Relaxed structures from a DFT study of these cases:
- bulk polar (Pca21) Hf0.5Zr0.5O2; ordered alloy, stress-free
- bulk bcc Mo; stress-free
- a shorted capacitor of polar (Pca21) Hf0.5Zr0.5O2 (111) between Mo(111) electrodes; 6 cation planes thick, ordered alloy, bcc Mo strained to fit the film, abrupt single-domain model

They can include metastable forms, forms that only their symmetry keeps from distorting, and reference structures, such as a clean host or a free molecule. Many lattices were held, and may come from another functional. Learned potentials proposed many of the starting structures, and made any amorphous part.

A periodic stack of film and electrode (12 Hf, 27 Mo, 48 O and 12 Zr atoms), relaxed in r2SCAN+rVV10 with its third lattice vector free:
99
Lattice="-3.4862 6.227 0 -7.2698 0 0 1.5718 0.5674 27.5195" pbc="T T T"
Hf -8.931 3.248 0.111
O -3.435 1.997 0.466
O -7.045 3.112 0.9
O -9.132 5.33 0.899
O -0.729 0.459 1.611
O -4.632 3.762 1.935
O -6.892 6.234 2.084
O -1.908 3.217 2.247
O -5.533 1.198 2.676
Hf -3.582 2.052 2.734
Zr -7.334 2.119 2.849
Zr -8.728 5.278 2.967
Hf -5.223 5.369 3.045
O -6.981 4.121 3.476
O -1.792 1.219 3.771
O -3.282 5.153 3.843
O -4.149 2.542 4.605
O -8.125 5.867 4.92
O -6.877 2.127 5.021
O -5.404 5.343 5.176
O -1.745 3.317 5.623
Hf -7.067 4.156 5.698
Zr -3.558 4.232 5.801
Zr -1.458 1.182 5.89
Hf -5.213 1.264 5.998
O -3.209 6.244 6.413
O -5.284 3.346 6.721
O -3.267 1.04 6.799
O -7.641 4.661 7.57
O -0.848 1.769 7.851
O -3.092 4.245 7.961
O -5.401 1.233 8.123
O -5.23 5.44 8.554
Hf -3.29 6.275 8.632
Zr -4.942 3.307 8.839
Zr -7.043 6.349 8.76
Hf -1.432 3.386 8.946
O -3.204 2.137 9.363
O -8.785 5.463 9.679
O -6.754 3.161 9.752
O -0.393 0.565 10.509
O -4.312 3.928 10.752
O -6.567 6.343 10.913
O -1.606 3.361 11.079
O -5.234 1.326 11.449
Hf -3.295 2.175 11.573
Zr -7.054 2.221 11.678
Zr -8.431 5.44 11.789
Hf -4.88 5.499 11.912
O -6.648 4.246 12.337
O -1.546 1.376 12.638
O -2.947 5.329 12.704
O -4.024 2.813 13.323
O -7.697 6.134 13.709
O -6.605 2.144 13.838
O -5.048 5.532 14.086
O -1.364 3.587 14.392
Hf -6.782 4.327 14.436
Zr -1.03 1.278 14.71
Zr -3.292 4.202 14.701
Hf -4.908 1.387 14.882
O -2.766 6.237 15.269
O -2.935 1.914 15.384
O -5.206 3.444 15.489
Mo -2.458 6.011 17.284
Mo -2.568 1.853 17.367
Mo -5.949 3.827 17.372
Mo -7.251 5.937 18.101
Mo -0.092 1.844 18.181
Mo -3.595 3.945 18.288
Mo -1.211 3.929 19.127
Mo -4.838 6.01 19.141
Mo -4.91 1.805 19.173
Mo -2.506 1.827 20.215
Mo -6.075 3.914 20.183
Mo -2.385 6.003 20.192
Mo -0.08 1.831 21.14
Mo -3.665 3.922 21.144
Mo -7.241 5.994 21.147
Mo -1.232 3.904 22.099
Mo -4.929 1.826 22.154
Mo -4.81 5.997 22.158
Mo -6.136 3.91 23.077
Mo -2.396 6.031 23.146
Mo -2.461 1.818 23.179
Mo -3.675 3.893 23.998
Mo -7.216 6.001 24.133
Mo -0.071 1.854 24.212
Mo -1.415 4.026 24.87
Mo -4.894 1.989 24.963
Mo -4.804 5.824 24.998
O -6.552 5.266 26.205
O 0.534 2.222 26.388
O -1.82 4.731 26.793
O -4.166 1.778 26.964
O -4.073 5.894 27.109
Hf -2.098 6.723 27.279
Zr -2.449 0.606 27.504
Zr -3.63 3.756 27.46
